Relaxed structures: In0.6875Al0.3125As/InAs on InP(001)

Each layer is strained to the substrate's lattice, and an alloy is one quasirandom cell.

A superlattice of the two layers (Al6As48In42), relaxed in r2SCAN:
96
Lattice="8.3226 0 0 0 8.3226 0 0 0 36.9965" pbc="T T T"
In 0.004 0.005 0.738
Al 4.157 0.005 0.698
In 0.006 4.157 0.677
In 4.156 4.158 0.665
As 2.202 0.005 2.19
As 6.121 0.016 2.172
As 6.238 4.147 2.214
As 2.085 4.158 2.234
In 6.203 6.244 3.736
In 2.123 2.08 3.796
In 6.2 2.08 3.79
In 2.125 6.245 3.783
As 8.32 2.073 5.309
As 8.303 6.253 5.264
As 4.164 2.184 5.432
As 4.189 6.138 5.386
In 4.186 8.304 6.849
Al 4.182 4.182 6.862
In 8.296 4.183 6.857
In 8.293 8.305 6.853
As 2.188 4.266 8.292
As 6.127 4.163 8.387
As 2.08 8.222 8.363
As 6.237 0.002 8.46
In 2.12 2.093 9.768
Al 6.205 2.088 9.772
Al 2.116 6.235 9.765
Al 6.208 6.237 9.768
As 0.001 6.215 11.048
As 8.222 2.105 11.143
As 4.162 6.334 11.175
As 4.266 1.989 11.272
In 8.304 8.296 12.646
In 4.181 4.186 12.699
In 8.301 4.188 12.695
Al 4.181 8.299 12.682
As 2.173 8.318 14.103
As 6.149 8.295 14.148
As 2.078 4.162 14.228
As 6.244 4.181 14.277
In 2.098 2.045 15.741
In 2.1 6.274 15.748
In 6.225 2.043 15.755
In 6.226 6.275 15.804
As 0.004 2.052 17.302
As 4.157 2.07 17.34
As 0.017 6.269 17.323
As 4.146 6.249 17.361
In 0.007 0.005 18.915
In 4.156 0.004 18.926
In 0.005 4.155 18.859
In 4.156 4.154 18.909
As 2.079 0.003 20.492
As 6.246 0.001 20.48
As 2.067 4.156 20.465
As 6.256 4.158 20.455
In 6.247 2.086 22.042
In 2.078 6.235 22.045
In 6.247 6.235 22.039
In 2.078 2.086 22.052
As 4.165 2.083 23.615
As 8.321 2.081 23.62
As -0.001 6.24 23.617
As 4.164 6.239 23.611
In -0.001 4.162 25.187
In 4.163 4.162 25.185
In -0.001 8.321 25.188
In 4.162 8.321 25.185
As 2.08 -0.001 26.76
As 6.243 -0.001 26.761
As 2.081 4.161 26.753
As 6.243 4.161 26.755
In 2.077 2.085 28.328
In 6.246 2.085 28.328
In 2.077 6.237 28.328
In 6.246 6.237 28.328
As 0 2.096 29.907
As 4.161 2.088 29.891
As 0 6.226 29.907
As 4.161 6.235 29.89
In 4.162 8.322 31.445
In 8.322 -0.001 31.453
In 4.162 4.162 31.47
In 8.322 4.162 31.51
As 2.084 8.321 33.009
As 6.238 8.321 33.013
As 2.101 4.163 33.067
As 6.221 4.162 33.071
In 2.104 2.054 34.603
In 6.218 2.054 34.611
In 2.104 6.268 34.611
In 6.218 6.268 34.615
As 0.004 2.064 36.136
As 0.002 6.259 36.145
As 4.157 1.969 36.222
As 4.159 6.355 36.231
